Relaxed structures: MgFe6P4

One point defect at a time was put into MgFe6P4: Fe vacancy (4-fold site); O interstitial. The perfect cell has 33 atoms. Its lattice was held, and the atoms relaxed.

MgFe6P4 (P-6m2), relaxed in PBEsol (our DFT code):
{"group": "P-6m2", "cell": {"a": 6.505, "c": 3.319}, "sites": [["Fe", "3j", 0.0766, 0.5383, 0], ["Fe", "3k", 0.4001, 0.2001, 0.5], ["Mg", "1a", 0, 0, 0], ["P", "1e", "2/3", "1/3", 0], ["P", "3k", 0.1866, 0.3733, 0.5]]}

MgFe6P4 (P-6m2), relaxed in SG4 (VASP):
{"group": "P-6m2", "cell": {"a": 6.513, "c": 3.315}, "sites": [["Fe", "3j", 0.0764, 0.5382, 0], ["Fe", "3k", 0.4, 0.2, 0.5], ["Mg", "1a", 0, 0, 0], ["P", "1e", "2/3", "1/3", 0], ["P", "3k", 0.187, 0.374, 0.5]]}

A neutral Fe vacancy (4-fold site) in MgFe6P4 (P-6m2), 33-atom cell, relaxed in PBEsol (our DFT code):
32
Lattice="-6.5055 0 3.3185 3.2527 -5.6339 3.3185 3.2527 5.6339 3.3185" pbc="T T T"
Fe -1.271 -3.022 3.319
Fe 1.247 -3.011 3.321
P -3.245 -1.882 3.319
P 3.224 -1.865 3.347
Mg -6.496 -0.005 3.319
Mg 0.035 -0.043 3.344
Fe -3.25 0.42 3.309
Fe 3.244 0.43 3.332
Fe 2.014 2.628 3.293
Fe 0.004 2.226 4.945
P -1.445 -4.592 4.975
P 1.438 -4.572 4.973
Fe -3.263 -3.376 5.002
Fe 3.254 -3.359 4.989
P -0.039 -2.194 4.989
Fe -4.544 -1.124 4.985
Fe -1.926 -1.116 5.011
Fe 4.536 -1.138 4.966
P -4.686 1.045 4.992
P 4.679 1.04 4.983
P -1.846 1.066 4.978
P 1.88 1.131 4.967
P -3.248 3.536 4.963
P 3.254 3.547 4.981
Fe -1.299 4.497 4.97
Fe 1.292 4.514 4.954
Fe 1.25 -3.024 6.623
P 3.227 -1.86 6.609
Mg 0.055 -0.009 6.611
Fe 3.231 0.426 6.634
Fe -1.989 2.604 6.647
Fe -1.269 -3.058 6.662

A neutral Fe vacancy (4-fold site) in MgFe6P4 (P-6m2), 33-atom cell, relaxed in SG4 (VASP):
32
Lattice="-6.5125 0 3.3147 3.2563 -5.64 3.3147 3.2563 5.64 3.3147" pbc="T T T"
Fe -1.273 -3.025 3.315
Fe 1.249 -3.013 3.318
P -3.247 -1.886 3.315
P 3.225 -1.865 3.345
Mg -6.504 -0.005 3.315
Mg 0.035 -0.044 3.338
Fe -3.251 0.421 3.305
Fe 3.245 0.428 3.328
Fe 2.014 2.63 3.289
Fe 0.004 2.228 4.938
Fe 1.293 4.518 4.946
P -1.442 -4.593 4.97
P 1.437 -4.576 4.967
Fe -3.266 -3.379 4.998
Fe 3.257 -3.365 4.984
P -0.036 -2.195 4.983
Fe -4.55 -1.126 4.976
Fe -1.928 -1.117 5.007
Fe 4.542 -1.138 4.961
P -4.688 1.047 4.986
P 4.682 1.044 4.977
P -1.851 1.069 4.972
P 1.883 1.129 4.961
P -3.251 3.536 4.959
P 3.257 3.546 4.974
Fe -1.3 4.503 4.968
Fe 1.252 -3.024 6.616
P 3.228 -1.86 6.599
Mg 0.055 -0.009 6.606
Fe 3.234 0.425 6.626
Fe -1.99 2.605 6.639
Fe -1.271 -3.059 6.655

A neutral Fe vacancy (4-fold site) in MgFe6P4 (P-6m2), 33-atom cell, relaxed in r2SCAN (our DFT code):
32
Lattice="-6.529 0 3.3277 3.2645 -5.6543 3.3277 3.2645 5.6543 3.3277" pbc="T T T"
Fe -1.27 -3.036 3.328
Fe 1.246 -3.028 3.334
P -3.26 -1.888 3.328
Mg -6.512 -0.01 3.328
Fe -3.27 0.427 3.315
Fe 3.265 0.443 3.344
Fe 2.033 2.638 3.305
P 3.245 -1.876 3.355
Mg 0.033 -0.038 3.357
P -1.471 -4.622 4.98
P 1.468 -4.601 4.985
Fe -3.276 -3.375 5.013
Fe 3.268 -3.363 5.002
P -0.052 -2.186 5.002
Fe -4.547 -1.133 5.006
Fe -1.946 -1.124 5.02
Fe 4.546 -1.149 4.981
P -4.723 1.039 5.013
P 4.719 1.029 4.998
P -1.836 1.06 4.992
P 1.866 1.138 4.981
Fe 0.001 2.248 4.963
P -3.261 3.571 4.97
P 3.268 3.585 5.003
Fe -1.292 4.505 4.977
Fe 1.285 4.525 4.97
Fe 1.249 -3.049 6.639
P 3.247 -1.872 6.628
Mg 0.05 -0.01 6.626
Fe 3.245 0.435 6.65
Fe -1.268 -3.08 6.678
Fe -2.005 2.618 6.668

A neutral O interstitial in MgFe6P4 (P-6m2), 33-atom cell, spin-polarized, relaxed in PBEsol (our DFT code):
34
Lattice="-6.5055 0 3.3185 3.2527 -5.6339 3.3185 3.2527 5.6339 3.3185" pbc="T T T"
O 0.007 -0.772 1.625
Fe 1.292 -3.079 3.28
Fe -3.246 0.438 3.284
Fe 1.975 2.555 3.288
Mg -0.001 0.113 3.385
P -1.413 -4.599 4.937
Fe -3.239 -3.394 4.917
Fe 3.26 -3.398 4.944
P 0.01 -2.088 4.907
Fe -4.52 -1.151 4.933
Fe 1.959 -1.154 4.929
Fe -1.959 -1.137 4.924
P -1.826 1.035 4.949
P 4.719 1.005 4.924
P -4.602 1.11 4.929
P 3.26 3.172 4.943
P 1.363 -4.524 4.957
Fe 4.561 -1.154 4.957
P 1.8 1.005 4.963
Fe 0 2.24 4.968
P -3.249 3.546 4.979
Fe -1.281 4.497 4.963
Fe 1.281 4.483 4.952
Fe -1.236 -3.008 6.582
Fe 1.249 -3.008 6.623
P -3.24 -1.896 6.597
P 3.253 -1.896 6.608
Mg 0.007 -0.048 6.602
Fe -3.246 0.395 6.612
Fe 3.259 0.395 6.593
Fe -1.979 2.559 6.583
Fe 1.993 2.559 6.621
P 0.007 3.759 6.602
Mg 0.015 0.114 9.821
